Relaxed structures from a DFT study of an adlayer of PF3 on Al/Ru-terminated RuAl(110)

They can include metastable forms and reference structures, such as a clean host or a free molecule. Learned potentials proposed many of the starting structures, and made any amorphous part.

A slab (Al32F12P4Ru32), relaxed in rev-vdW-DF2 with the first 32 atoms held:
80
Lattice="10.3674 0 0 -3.4558 9.7744 0 0 0 22.5" pbc="T T F"
Ru 0.864 1.222 6
Al 3.456 1.222 6
Ru 6.048 1.222 6
Al 8.639 1.222 6
Al 0 3.665 6
Ru 2.592 3.665 6
Al 5.184 3.665 6
Ru 7.776 3.665 6
Ru -0.864 6.109 6
Al 1.728 6.109 6
Ru 4.32 6.109 6
Al 6.912 6.109 6
Al -1.728 8.553 6
Ru 0.864 8.553 6
Al 3.456 8.553 6
Ru 6.048 8.553 6
Al 0 0 8.116
Ru 2.592 0 8.116
Al 5.184 0 8.116
Ru 7.776 0 8.116
Ru -0.864 2.444 8.116
Al 1.728 2.444 8.116
Ru 4.32 2.444 8.116
Al 6.912 2.444 8.116
Al -1.728 4.887 8.116
Ru 0.864 4.887 8.116
Al 3.456 4.887 8.116
Ru 6.048 4.887 8.116
Ru -2.592 7.331 8.116
Al 0 7.331 8.116
Ru 2.592 7.331 8.116
Al 5.184 7.331 8.116
Ru 0.873 1.206 10.22
Al 3.471 1.241 10.213
Ru 6.063 1.202 10.214
Al 8.647 1.249 10.203
Al -0.023 3.647 10.23
Al 5.157 3.625 10.212
Ru 2.568 3.673 10.208
Ru 7.744 3.688 10.219
Ru -0.841 6.11 10.23
Al 1.749 6.125 10.203
Ru 4.351 6.084 10.213
Al 6.935 6.144 10.196
Al 3.444 8.524 10.23
Ru 0.847 8.556 10.225
Ru 6.037 8.577 10.227
Al -1.739 8.536 10.261
Ru 6.053 4.891 12.229
Ru 7.793 0.036 12.258
Ru 4.319 2.431 12.311
Al 1.661 2.456 12.329
Al 6.885 2.456 12.341
Al -1.676 4.872 12.334
Ru 0.892 4.917 12.259
Al 3.48 4.856 12.324
Al 5.143 7.37 12.315
Al 1.766 9.709 12.348
Ru 2.65 0.082 12.42
Ru 9.458 2.42 12.446
Ru 2.583 7.269 12.447
Al -0.038 7.391 12.391
Al -3.386 9.765 12.379
Ru 7.712 7.251 12.46
P 2.839 0.381 14.583
P 9.425 2.456 14.639
P 7.401 6.981 14.614
P 2.693 7.12 14.634
F 3.392 1.773 15.14
F 6.705 5.64 15.124
F 3.753 6.137 15.302
F 0.343 2.915 15.448
F 8.395 3.393 15.401
F 6.479 7.972 15.439
F 1.578 0.292 15.536
F 9.114 1.142 15.464
F 1.445 6.617 15.47
F 3.048 8.386 15.511
F 0.332 9.24 15.46
F -1.747 6.957 15.623

A slab (Al32F12P4Ru32), relaxed in rev-vdW-DF2 with the first 32 atoms held:
80
Lattice="10.3674 0 0 -3.4558 9.7744 0 0 0 22.5" pbc="T T F"
Ru 0.864 1.222 6
Al 3.456 1.222 6
Ru 6.048 1.222 6
Al 8.639 1.222 6
Al 0 3.665 6
Ru 2.592 3.665 6
Al 5.184 3.665 6
Ru 7.776 3.665 6
Ru -0.864 6.109 6
Al 1.728 6.109 6
Ru 4.32 6.109 6
Al 6.912 6.109 6
Al -1.728 8.553 6
Ru 0.864 8.553 6
Al 3.456 8.553 6
Ru 6.048 8.553 6
Al 0 0 8.116
Ru 2.592 0 8.116
Al 5.184 0 8.116
Ru 7.776 0 8.116
Ru -0.864 2.444 8.116
Al 1.728 2.444 8.116
Ru 4.32 2.444 8.116
Al 6.912 2.444 8.116
Al -1.728 4.887 8.116
Ru 0.864 4.887 8.116
Al 3.456 4.887 8.116
Ru 6.048 4.887 8.116
Ru -2.592 7.331 8.116
Al 0 7.331 8.116
Ru 2.592 7.331 8.116
Al 5.184 7.331 8.116
Ru 0.848 1.214 10.221
Al 3.444 1.222 10.2
Ru 6.031 1.214 10.221
Al 8.627 1.222 10.2
Al -0.001 3.665 10.218
Ru 2.591 3.666 10.199
Al 5.183 3.665 10.218
Ru 7.775 3.666 10.199
Ru -0.846 6.116 10.222
Al 1.741 6.11 10.2
Ru 4.338 6.116 10.222
Al 6.925 6.11 10.2
Ru 0.864 8.553 10.229
Ru 6.048 8.553 10.229
Al -1.728 8.552 10.259
Al 3.456 8.552 10.259
Ru 4.293 2.426 12.275
Ru 9.477 2.426 12.275
Al 1.671 2.477 12.308
Al 6.855 2.477 12.308
Al -1.671 4.855 12.308
Ru 0.89 4.905 12.274
Al 3.512 4.855 12.308
Ru 6.074 4.905 12.274
Ru 2.632 0.106 12.438
Ru 7.815 0.106 12.438
Ru 2.551 7.226 12.44
Ru 7.735 7.226 12.44
Al -0.049 7.413 12.368
Al 5.135 7.413 12.368
Al -3.407 9.693 12.368
Al 1.776 9.693 12.368
P 2.747 0.472 14.597
P 7.93 0.471 14.597
P 2.441 6.864 14.6
P 7.624 6.864 14.6
F 3.814 1.52 15.153
F 8.997 1.52 15.153
F 1.372 5.821 15.161
F 6.555 5.821 15.161
F 1.502 1.076 15.374
F 6.685 1.074 15.375
F -1.498 6.256 15.373
F 3.686 6.257 15.374
F 2.132 8.023 15.629
F 7.317 8.022 15.629
F -0.392 9.091 15.626
F 4.792 9.09 15.626

A slab (Al32F12P4Ru32), relaxed in rev-vdW-DF2 with the first 32 atoms held:
80
Lattice="10.3674 0 0 -3.4558 9.7744 0 0 0 22.5" pbc="T T F"
Ru 0.864 1.222 6
Al 3.456 1.222 6
Ru 6.048 1.222 6
Al 8.639 1.222 6
Al 0 3.665 6
Ru 2.592 3.665 6
Al 5.184 3.665 6
Ru 7.776 3.665 6
Ru -0.864 6.109 6
Al 1.728 6.109 6
Ru 4.32 6.109 6
Al 6.912 6.109 6
Al -1.728 8.553 6
Ru 0.864 8.553 6
Al 3.456 8.553 6
Ru 6.048 8.553 6
Al 0 0 8.116
Ru 2.592 0 8.116
Al 5.184 0 8.116
Ru 7.776 0 8.116
Ru -0.864 2.444 8.116
Al 1.728 2.444 8.116
Ru 4.32 2.444 8.116
Al 6.912 2.444 8.116
Al -1.728 4.887 8.116
Ru 0.864 4.887 8.116
Al 3.456 4.887 8.116
Ru 6.048 4.887 8.116
Ru -2.592 7.331 8.116
Al 0 7.331 8.116
Ru 2.592 7.331 8.116
Al 5.184 7.331 8.116
Ru 0.864 1.222 10.23
Al 3.46 1.21 10.2
Ru 6.048 1.222 10.198
Al 8.636 1.234 10.2
Ru 2.59 3.647 10.222
Al 5.183 3.665 10.218
Ru 7.776 3.685 10.221
Ru -0.864 6.109 10.229
Al 1.731 6.096 10.199
Ru 4.32 6.109 10.2
Al 6.908 6.122 10.199
Ru 0.862 8.534 10.221
Al 3.456 8.553 10.218
Ru 6.049 8.572 10.222
Al -0.001 3.665 10.259
Al -1.728 8.553 10.259
Ru 7.784 0.03 12.275
Ru 4.312 2.414 12.276
Al 6.86 2.487 12.305
Al 3.505 4.845 12.31
Ru 6.055 4.919 12.273
Ru 2.584 7.299 12.273
Al 5.135 7.373 12.31
Al 1.78 9.731 12.305
Ru 2.68 0.075 12.439
Ru 9.415 2.369 12.44
Al 1.633 2.462 12.368
Al -1.635 4.869 12.369
Ru 0.948 4.959 12.439
Al -0.093 7.349 12.368
Ru 7.691 7.26 12.439
Al -3.361 9.756 12.368
P 3.009 0.318 14.594
P 9.087 2.129 14.595
P 1.238 5.173 14.602
P 7.402 7.048 14.603
F 8.441 0.773 15.136
F 3.656 1.676 15.132
F 6.782 5.699 15.181
F 1.86 6.524 15.177
F 8.099 3.101 15.369
F 2.216 4.194 15.378
F 6.423 8.028 15.377
F 0.541 9.122 15.37
F 1.825 0.249 15.638
F -0.096 2.202 15.638
F 0.033 5.072 15.619
F -1.759 7.153 15.619

A slab (Al32F15P5Ru32), relaxed in rev-vdW-DF2 with the first 32 atoms held:
84
Lattice="10.3674 0 0 -3.4558 9.7744 0 0 0 22.5" pbc="T T F"
Ru 0.864 1.222 6
Al 3.456 1.222 6
Ru 6.048 1.222 6
Al 8.639 1.222 6
Al 0 3.665 6
Ru 2.592 3.665 6
Al 5.184 3.665 6
Ru 7.776 3.665 6
Ru -0.864 6.109 6
Al 1.728 6.109 6
Ru 4.32 6.109 6
Al 6.912 6.109 6
Al -1.728 8.553 6
Ru 0.864 8.553 6
Al 3.456 8.553 6
Ru 6.048 8.553 6
Al 0 0 8.116
Ru 2.592 0 8.116
Al 5.184 0 8.116
Ru 7.776 0 8.116
Ru -0.864 2.444 8.116
Al 1.728 2.444 8.116
Ru 4.32 2.444 8.116
Al 6.912 2.444 8.116
Al -1.728 4.887 8.116
Ru 0.864 4.887 8.116
Al 3.456 4.887 8.116
Ru 6.048 4.887 8.116
Ru -2.592 7.331 8.116
Al 0 7.331 8.116
Ru 2.592 7.331 8.116
Al 5.184 7.331 8.116
Ru 0.887 1.212 10.225
Ru 6.077 1.185 10.236
Al 8.666 1.261 10.205
Al -0.015 3.649 10.214
Al 5.167 3.618 10.219
Ru 2.578 3.662 10.232
Ru 7.746 3.698 10.2
Ru -0.839 6.113 10.222
Al 1.75 6.13 10.215
Ru 4.351 6.073 10.211
Al 6.934 6.152 10.206
Al -1.756 8.528 10.249
Al 3.43 8.508 10.21
Ru 0.832 8.569 10.23
Ru 6.024 8.582 10.218
Al 3.48 1.241 10.255
Ru 7.753 0.025 12.234
Ru 0.886 4.879 12.249
Ru 6.046 4.909 12.228
Al 6.959 2.473 12.306
Al -1.693 4.889 12.298
Al 3.465 4.873 12.344
Al 5.12 7.374 12.284
Al -0.002 0.011 12.357
Al 1.762 2.409 12.372
Ru -0.843 2.471 12.435
Al -0.03 7.338 12.375
Ru 2.571 7.304 12.45
Al 1.681 9.743 12.388
Ru -0.894 9.755 12.429
Ru 4.395 2.47 12.477
Ru 7.691 7.246 12.471
P 7.087 6.826 14.538
P 2.286 0.013 14.607
P 4.998 2.427 14.594
P -0.759 2.803 14.603
P 2.533 7.045 14.631
F 6.372 5.408 14.811
F 6.497 2.84 14.981
F 0.634 3.113 15.299
F 8.858 4.047 15.251
F 3.544 6.039 15.326
F 1.226 6.468 15.325
F 5.952 7.667 15.273
F -2.605 9.534 15.255
F 5.077 1.06 15.4
F 2.538 1.312 15.474
F -0.366 8.785 15.525
F 9.103 1.713 15.626
F 2.774 8.26 15.608
F 4.298 3.309 15.694
F -2.279 6.74 15.751

A slab (Al32F15P5Ru32), relaxed in rev-vdW-DF2 with the first 32 atoms held:
84
Lattice="10.3674 0 0 -3.4558 9.7744 0 0 0 22.5" pbc="T T F"
Ru 0.864 1.222 6
Al 3.456 1.222 6
Ru 6.048 1.222 6
Al 8.639 1.222 6
Al 0 3.665 6
Ru 2.592 3.665 6
Al 5.184 3.665 6
Ru 7.776 3.665 6
Ru -0.864 6.109 6
Al 1.728 6.109 6
Ru 4.32 6.109 6
Al 6.912 6.109 6
Al -1.728 8.553 6
Ru 0.864 8.553 6
Al 3.456 8.553 6
Ru 6.048 8.553 6
Al 0 0 8.116
Ru 2.592 0 8.116
Al 5.184 0 8.116
Ru 7.776 0 8.116
Ru -0.864 2.444 8.116
Al 1.728 2.444 8.116
Ru 4.32 2.444 8.116
Al 6.912 2.444 8.116
Al -1.728 4.887 8.116
Ru 0.864 4.887 8.116
Al 3.456 4.887 8.116
Ru 6.048 4.887 8.116
Ru -2.592 7.331 8.116
Al 0 7.331 8.116
Ru 2.592 7.331 8.116
Al 5.184 7.331 8.116
Al 3.441 1.205 10.215
Ru 6.034 1.218 10.232
Al 8.622 1.174 10.219
Ru 0.835 1.254 10.2
Ru 7.806 3.63 10.211
Al 0.022 3.708 10.206
Ru 2.616 3.669 10.223
Al 5.205 3.686 10.215
Ru -0.888 6.138 10.219
Al 1.699 6.084 10.249
Ru 4.287 6.126 10.229
Al 6.885 6.064 10.209
Ru 0.886 8.543 10.225
Ru 6.077 8.515 10.236
Al -1.702 8.592 10.205
Al 3.48 8.572 10.255
Ru 4.341 2.436 12.249
Ru -0.866 2.466 12.228
Ru 7.752 7.357 12.234
Al 0.047 0.03 12.306
Al 1.761 2.446 12.299
Al 6.92 2.429 12.344
Al 8.575 4.931 12.285
Ru 2.612 0.027 12.435
Al 3.424 4.896 12.374
Ru 6.026 4.86 12.449
Al -0.003 7.342 12.357
Ru 2.561 7.312 12.429
Al 5.136 7.299 12.389
Al 1.762 9.741 12.371
Ru 7.851 0.027 12.477
Ru 0.779 4.802 12.471
P 0.171 4.387 14.539
P 2.697 0.363 14.603
P 5.975 4.594 14.63
P 2.286 7.345 14.607
P 4.997 9.762 14.595
F -0.545 2.97 14.815
F 9.951 0.402 14.982
F 1.948 1.608 15.248
F 4.091 0.674 15.297
F 6.993 3.598 15.329
F 4.669 3.999 15.311
F -0.964 5.23 15.27
F 0.85 7.092 15.255
F 5.078 8.395 15.402
F 3.089 6.341 15.524
F 2.539 8.644 15.475
F 6.193 5.808 15.613
F -1.263 9.05 15.629
F 7.751 0.869 15.692
F 1.171 4.303 15.753

A slab (Al32F15P5Ru32), relaxed in rev-vdW-DF2 with the first 32 atoms held:
84
Lattice="10.3674 0 0 -3.4558 9.7744 0 0 0 22.5" pbc="T T F"
Ru 0.864 1.222 6
Al 3.456 1.222 6
Ru 6.048 1.222 6
Al 8.639 1.222 6
Al 0 3.665 6
Ru 2.592 3.665 6
Al 5.184 3.665 6
Ru 7.776 3.665 6
Ru -0.864 6.109 6
Al 1.728 6.109 6
Ru 4.32 6.109 6
Al 6.912 6.109 6
Al -1.728 8.553 6
Ru 0.864 8.553 6
Al 3.456 8.553 6
Ru 6.048 8.553 6
Al 0 0 8.116
Ru 2.592 0 8.116
Al 5.184 0 8.116
Ru 7.776 0 8.116
Ru -0.864 2.444 8.116
Al 1.728 2.444 8.116
Ru 4.32 2.444 8.116
Al 6.912 2.444 8.116
Al -1.728 4.887 8.116
Ru 0.864 4.887 8.116
Al 3.456 4.887 8.116
Ru 6.048 4.887 8.116
Ru -2.592 7.331 8.116
Al 0 7.331 8.116
Ru 2.592 7.331 8.116
Al 5.184 7.331 8.116
Ru 0.863 1.238 10.187
Al 3.453 1.222 10.214
Ru 6.06 1.227 10.219
Al 8.646 1.189 10.203
Ru 7.785 3.631 10.222
Al 0.013 3.686 10.212
Ru 2.61 3.688 10.231
Ru -0.887 6.123 10.2
Al 1.707 6.106 10.245
Al 6.887 6.071 10.2
Ru 6.07 8.517 10.22
Al -1.707 8.577 10.201
Ru 0.873 8.56 10.219
Al 5.188 3.671 10.257
Ru 4.285 6.111 10.251
Al 3.476 8.563 10.258
Ru 9.474 2.446 12.24
Ru 7.759 7.344 12.229
Al 0.068 0.01 12.271
Al 5.295 0.007 12.317
Al 1.712 2.47 12.282
Al 8.605 4.896 12.285
Al -0.013 7.307 12.314
Ru -0.845 9.76 12.291
Ru 4.256 2.358 12.433
Al 6.839 2.457 12.389
Ru 0.795 4.837 12.449
Al 3.441 4.865 12.436
Ru 6.064 4.934 12.446
Ru 2.545 7.342 12.446
Al 5.113 7.332 12.377
Ru 7.907 0.063 12.46
P 3.895 1.919 14.549
P 8.521 0.127 14.577
P 0.272 4.515 14.559
P 6.181 5.033 14.635
P 2.164 7.631 14.592
F 10.073 0.382 14.923
F 3.23 0.495 14.919
F -0.205 3.059 15.016
F -0.971 5.287 15.187
F 0.694 7.418 15.179
F 6.766 6.329 15.336
F 2.336 9.06 15.273
F 2.878 2.766 15.414
F 7.026 3.966 15.441
F 4.87 4.915 15.515
F 4.958 8.629 15.515
F 7.941 1.185 15.589
F 5.048 1.873 15.623
F 2.935 6.815 15.691
F 1.245 4.757 15.773

A slab (Al32F18P6Ru32), relaxed in rev-vdW-DF2 with the first 32 atoms held:
88
Lattice="10.3674 0 0 -3.4558 9.7744 0 0 0 22.5" pbc="T T F"
Ru 0.864 1.222 6
Al 3.456 1.222 6
Ru 6.048 1.222 6
Al 8.639 1.222 6
Al 0 3.665 6
Ru 2.592 3.665 6
Al 5.184 3.665 6
Ru 7.776 3.665 6
Ru -0.864 6.109 6
Al 1.728 6.109 6
Ru 4.32 6.109 6
Al 6.912 6.109 6
Al -1.728 8.553 6
Ru 0.864 8.553 6
Al 3.456 8.553 6
Ru 6.048 8.553 6
Al 0 0 8.116
Ru 2.592 0 8.116
Al 5.184 0 8.116
Ru 7.776 0 8.116
Ru -0.864 2.444 8.116
Al 1.728 2.444 8.116
Ru 4.32 2.444 8.116
Al 6.912 2.444 8.116
Al -1.728 4.887 8.116
Ru 0.864 4.887 8.116
Al 3.456 4.887 8.116
Ru 6.048 4.887 8.116
Ru -2.592 7.331 8.116
Al 0 7.331 8.116
Ru 2.592 7.331 8.116
Al 5.184 7.331 8.116
Ru 0.891 1.186 10.198
Ru 6.079 1.221 10.226
Al 8.663 1.248 10.236
Al 3.489 1.273 10.212
Al -0.025 3.624 10.203
Ru 2.574 3.7 10.21
Ru 7.752 3.665 10.236
Ru -0.844 6.078 10.213
Ru 4.343 6.108 10.243
Al 6.928 6.133 10.249
Al 1.75 6.155 10.214
Al -1.763 8.509 10.203
Al 3.429 8.527 10.243
Ru 0.832 8.59 10.209
Ru 6.013 8.555 10.228
Al 5.163 3.646 10.256
Al 1.737 2.421 12.245
Ru 0.852 4.878 12.204
Ru -0.857 9.763 12.201
Al 10.309 0.04 12.316
Al 8.568 4.926 12.338
Al -0.013 7.324 12.277
Al 1.779 9.759 12.321
Al 6.921 2.439 12.4
Al 3.479 4.865 12.363
Ru 6.033 4.888 12.427
Al 5.194 7.332 12.408
Ru 4.318 9.768 12.401
Ru 4.261 2.364 12.493
Ru -0.8 2.528 12.45
Ru 2.523 7.273 12.468
Ru -2.546 7.429 12.47
P -0.315 3.171 14.496
P 3.845 1.758 14.579
F 1.078 4.001 14.597
P 6.175 4.593 14.599
P 1.946 6.957 14.581
P -2.484 8.072 14.581
P 4.275 9.647 14.586
F 3.75 0.172 14.832
F 0.484 6.357 14.807
F -2.354 9.662 14.81
F 6.78 3.217 15.134
F 2.452 2.084 15.245
F -1.167 4.3 15.215
F 4.259 8.235 15.314
F 6.529 0.503 15.383
F 8.85 0.486 15.496
F 4.873 4.616 15.484
F 2.711 5.919 15.486
F 7.023 5.493 15.573
F -1.38 7.682 15.629
F 6.672 7.916 15.574
F 1.765 8.056 15.694
F -0.045 2.348 15.804
F 4.656 2.066 15.89

A slab (Al32F18P6Ru32), relaxed in rev-vdW-DF2 with the first 32 atoms held:
88
Lattice="10.3674 0 0 -3.4558 9.7744 0 0 0 22.5" pbc="T T F"
Ru 0.864 1.222 6
Al 3.456 1.222 6
Ru 6.048 1.222 6
Al 8.639 1.222 6
Al 0 3.665 6
Ru 2.592 3.665 6
Al 5.184 3.665 6
Ru 7.776 3.665 6
Ru -0.864 6.109 6
Al 1.728 6.109 6
Ru 4.32 6.109 6
Al 6.912 6.109 6
Al -1.728 8.553 6
Ru 0.864 8.553 6
Al 3.456 8.553 6
Ru 6.048 8.553 6
Al 0 0 8.116
Ru 2.592 0 8.116
Al 5.184 0 8.116
Ru 7.776 0 8.116
Ru -0.864 2.444 8.116
Al 1.728 2.444 8.116
Ru 4.32 2.444 8.116
Al 6.912 2.444 8.116
Al -1.728 4.887 8.116
Ru 0.864 4.887 8.116
Al 3.456 4.887 8.116
Ru 6.048 4.887 8.116
Ru -2.592 7.331 8.116
Al 0 7.331 8.116
Ru 2.592 7.331 8.116
Al 5.184 7.331 8.116
Ru 6.032 1.216 10.226
Al 8.627 1.188 10.196
Ru 0.851 1.255 10.21
Ru 7.798 3.634 10.201
Al 0.025 3.704 10.211
Ru 2.617 3.669 10.241
Al 5.201 3.681 10.236
Ru -0.882 6.143 10.213
Ru 4.288 6.105 10.236
Al 6.893 6.077 10.204
Ru 6.063 8.515 10.195
Al -1.712 8.583 10.222
Ru 0.872 8.558 10.235
Al 3.466 8.566 10.241
Al 3.44 1.21 10.253
Al 1.706 6.095 10.256
Ru -0.857 2.424 12.216
Al -1.706 4.85 12.249
Ru 7.778 7.299 12.241
Al -3.427 9.727 12.235
Al 6.879 2.465 12.321
Al 5.129 7.353 12.329
Al 5.178 0.025 12.383
Ru 7.847 0.079 12.422
Al 1.778 2.441 12.367
Ru 4.338 2.469 12.418
Al 3.447 4.912 12.425
Ru 6.096 4.966 12.425
Al 0.027 7.323 12.372
Ru 2.582 7.37 12.429
Ru 0.82 4.83 12.475
Ru -0.908 9.731 12.469
P 8.421 0.372 14.523
P 6.669 5.334 14.508
P 4.584 2.483 14.595
P 2.59 7.571 14.613
P -1.287 9.666 14.644
F 9.806 1.15 14.71
P 0.465 4.679 14.65
F 7.428 6.727 14.748
F 7.772 4.453 15.218
F -2.576 8.985 15.23
F 5.942 2.932 15.262
F -0.218 3.41 15.279
F -0.49 5.733 15.341
F 2.731 8.992 15.309
F 1.974 1.259 15.433
F 4.523 1.17 15.464
F 3.669 3.382 15.502
F 3.683 6.818 15.457
F 1.379 7.184 15.526
F 5.309 8.933 15.473
F 7.677 1.239 15.602
F 1.638 4.729 15.696
F -0.328 8.946 15.659
F 5.726 5.468 15.757

A slab (Al32F18P6Ru32), relaxed in rev-vdW-DF2 with the first 32 atoms held:
88
Lattice="10.3674 0 0 -3.4558 9.7744 0 0 0 22.5" pbc="T T F"
Ru 0.864 1.222 6
Al 3.456 1.222 6
Ru 6.048 1.222 6
Al 8.639 1.222 6
Al 0 3.665 6
Ru 2.592 3.665 6
Al 5.184 3.665 6
Ru 7.776 3.665 6
Ru -0.864 6.109 6
Al 1.728 6.109 6
Ru 4.32 6.109 6
Al 6.912 6.109 6
Al -1.728 8.553 6
Ru 0.864 8.553 6
Al 3.456 8.553 6
Ru 6.048 8.553 6
Al 0 0 8.116
Ru 2.592 0 8.116
Al 5.184 0 8.116
Ru 7.776 0 8.116
Ru -0.864 2.444 8.116
Al 1.728 2.444 8.116
Ru 4.32 2.444 8.116
Al 6.912 2.444 8.116
Al -1.728 4.887 8.116
Ru 0.864 4.887 8.116
Al 3.456 4.887 8.116
Ru 6.048 4.887 8.116
Ru -2.592 7.331 8.116
Al 0 7.331 8.116
Ru 2.592 7.331 8.116
Al 5.184 7.331 8.116
Al 3.45 1.209 10.232
Ru 6.045 1.212 10.231
Al 8.626 1.184 10.216
Ru 0.851 1.266 10.192
Ru 7.795 3.634 10.217
Al 0.022 3.708 10.204
Ru 2.622 3.668 10.244
Ru -0.89 6.142 10.206
Al 1.712 6.088 10.244
Ru 4.296 6.101 10.24
Al 6.887 6.069 10.223
Ru 0.885 8.549 10.222
Ru 6.064 8.517 10.2
Al -1.714 8.584 10.197
Al 5.205 3.674 10.259
Al 3.475 8.558 10.252
Al -0.001 0.043 12.212
Ru 9.484 2.481 12.218
Ru -2.591 7.354 12.232
Al 1.763 2.424 12.344
Al 8.605 4.936 12.27
Al 0.058 7.306 12.324
Ru 4.309 2.391 12.427
Al 6.866 2.448 12.367
Ru 0.801 4.814 12.449
Al 3.459 4.868 12.43
Ru 2.592 7.32 12.433
Al 5.156 7.326 12.352
Ru -0.928 9.7 12.403
Al 1.743 9.747 12.36
Ru 7.845 0.047 12.462
Ru 6.078 4.924 12.485
P 0.22 4.486 14.542
P -1.33 9.13 14.483
P 8.487 0.263 14.558
P 4.368 2.034 14.591
P 2.644 7.37 14.627
P 6.237 5.045 14.69
F -2.638 8.21 14.659
F 9.971 0.842 14.755
F -0.749 3.233 14.79
F 4.265 0.566 15.194
F -0.694 5.51 15.33
F -0.399 8.14 15.288
F 7.33 4.187 15.435
F 3.89 6.756 15.363
F 2.63 8.73 15.436
F 5.645 2.329 15.456
F 3.285 2.669 15.537
F 6.542 6.376 15.464
F 7.821 1.228 15.601
F 5.007 4.645 15.597
F 1.592 6.655 15.556
F 5.262 8.837 15.553
F 1.809 0.309 15.697
F 1.2 4.129 15.718

A slab (Al32F21P7Ru32), relaxed in rev-vdW-DF2 with the first 32 atoms held:
92
Lattice="10.3674 0 0 -3.4558 9.7744 0 0 0 22.5" pbc="T T F"
Ru 0.864 1.222 6
Al 3.456 1.222 6
Ru 6.048 1.222 6
Al 8.639 1.222 6
Al 0 3.665 6
Ru 2.592 3.665 6
Al 5.184 3.665 6
Ru 7.776 3.665 6
Ru -0.864 6.109 6
Al 1.728 6.109 6
Ru 4.32 6.109 6
Al 6.912 6.109 6
Al -1.728 8.553 6
Ru 0.864 8.553 6
Al 3.456 8.553 6
Ru 6.048 8.553 6
Al 0 0 8.116
Ru 2.592 0 8.116
Al 5.184 0 8.116
Ru 7.776 0 8.116
Ru -0.864 2.444 8.116
Al 1.728 2.444 8.116
Ru 4.32 2.444 8.116
Al 6.912 2.444 8.116
Al -1.728 4.887 8.116
Ru 0.864 4.887 8.116
Al 3.456 4.887 8.116
Ru 6.048 4.887 8.116
Ru -2.592 7.331 8.116
Al 0 7.331 8.116
Ru 2.592 7.331 8.116
Al 5.184 7.331 8.116
Ru 0.835 1.228 10.213
Al 3.452 1.218 10.236
Ru 6.04 1.214 10.229
Al 8.608 1.173 10.239
Ru 7.78 3.638 10.222
Al 0.016 3.683 10.19
Ru 2.619 3.668 10.187
Al 5.186 3.667 10.222
Ru -0.852 6.116 10.2
Al 1.718 6.112 10.246
Ru 4.291 6.136 10.231
Al 6.906 6.094 10.221
Ru 6.071 8.529 10.224
Al -1.713 8.568 10.235
Ru 0.869 8.568 10.233
Al 3.47 8.582 10.284
Al 1.812 2.432 12.239
Ru -0.859 2.458 12.211
Al 6.913 2.423 12.343
Al 3.393 4.895 12.325
Al 8.618 4.892 12.259
Al 0.006 7.323 12.328
Al 5.147 7.381 12.34
Al 6.908 9.746 12.336
Ru 2.587 0.009 12.428
Al 5.208 0.018 12.387
Ru 4.347 2.461 12.423
Ru 0.805 4.802 12.397
Ru 6.004 4.898 12.37
Ru -2.568 7.3 12.387
Ru 2.547 7.336 12.453
Ru 7.826 0.057 12.581
P 5.422 5.421 14.403
P -2.077 6.734 14.446
F 0.166 2.543 14.46
P 0.692 4.084 14.484
P 2.097 0.203 14.565
P 4.783 2.329 14.582
F 5.462 6.999 14.684
P 2.292 7.37 14.665
F 0.533 0.053 14.844
P 8.03 0.318 14.822
F 8.148 5.175 14.811
F 3.888 5.256 14.812
F 6.313 2.613 14.971
F -0.588 6.834 14.958
F 4.63 0.948 15.302
F 1.971 3.818 15.335
F 1.332 8.451 15.25
F 2.238 1.526 15.4
F 8.588 1.679 15.387
F 1.667 6.191 15.515
F -0.188 4.437 15.738
F 3.432 7.594 15.726
F 5.442 9.156 15.738
F 6.799 0.279 15.798
F 4.23 3.118 15.826
F 5.95 5.037 15.835
F 7.645 7.252 15.785
F -0.927 9.085 15.784

A slab (Al32F21P7Ru32), relaxed in rev-vdW-DF2 with the first 32 atoms held:
92
Lattice="10.3674 0 0 -3.4558 9.7744 0 0 0 22.5" pbc="T T F"
Ru 0.864 1.222 6
Al 3.456 1.222 6
Ru 6.048 1.222 6
Al 8.639 1.222 6
Al 0 3.665 6
Ru 2.592 3.665 6
Al 5.184 3.665 6
Ru 7.776 3.665 6
Ru -0.864 6.109 6
Al 1.728 6.109 6
Ru 4.32 6.109 6
Al 6.912 6.109 6
Al -1.728 8.553 6
Ru 0.864 8.553 6
Al 3.456 8.553 6
Ru 6.048 8.553 6
Al 0 0 8.116
Ru 2.592 0 8.116
Al 5.184 0 8.116
Ru 7.776 0 8.116
Ru -0.864 2.444 8.116
Al 1.728 2.444 8.116
Ru 4.32 2.444 8.116
Al 6.912 2.444 8.116
Al -1.728 4.887 8.116
Ru 0.864 4.887 8.116
Al 3.456 4.887 8.116
Ru 6.048 4.887 8.116
Ru -2.592 7.331 8.116
Al 0 7.331 8.116
Ru 2.592 7.331 8.116
Al 5.184 7.331 8.116
Ru 0.835 1.228 10.213
Al 3.452 1.217 10.236
Ru 6.04 1.214 10.229
Al 8.608 1.171 10.239
Ru 7.782 3.637 10.223
Al 0.018 3.683 10.19
Ru 2.62 3.667 10.187
Al 5.187 3.667 10.222
Ru -0.852 6.116 10.2
Al 1.718 6.111 10.246
Ru 4.292 6.136 10.231
Al 6.907 6.094 10.221
Ru 6.072 8.529 10.225
Al -1.712 8.568 10.236
Ru 0.869 8.567 10.233
Al 3.471 8.581 10.284
Al 1.813 2.432 12.239
Ru -0.858 2.457 12.21
Al 6.913 2.421 12.344
Al 3.395 4.894 12.325
Al 8.62 4.892 12.26
Al 0.008 7.322 12.327
Al 5.148 7.38 12.341
Al 6.909 9.746 12.337
Ru 2.587 0.009 12.43
Al 5.209 0.017 12.386
Ru 4.348 2.46 12.423
Ru 0.807 4.801 12.398
Ru 6.006 4.898 12.37
Ru -2.567 7.3 12.388
Ru 2.548 7.335 12.453
Ru 7.827 0.056 12.581
P 5.426 5.418 14.404
P -2.073 6.734 14.446
F 0.169 2.543 14.461
P 0.695 4.083 14.486
P 2.099 0.202 14.566
P 4.785 2.326 14.581
F 5.468 6.995 14.687
P 2.295 7.369 14.664
F 0.537 0.053 14.848
P 8.032 0.316 14.823
F 8.153 5.173 14.809
F 3.892 5.253 14.814
F 6.316 2.609 14.968
F -0.583 6.833 14.957
F 4.634 0.945 15.3
F 1.975 3.817 15.336
F 1.335 8.449 15.251
F 2.241 1.524 15.402
F 8.592 1.677 15.387
F 1.671 6.189 15.515
F -0.185 4.437 15.74
F 3.437 7.593 15.724
F 5.444 9.153 15.739
F 6.802 0.277 15.8
F 4.234 3.115 15.826
F 5.955 5.03 15.834
F 7.651 7.249 15.786
F -0.924 9.083 15.785
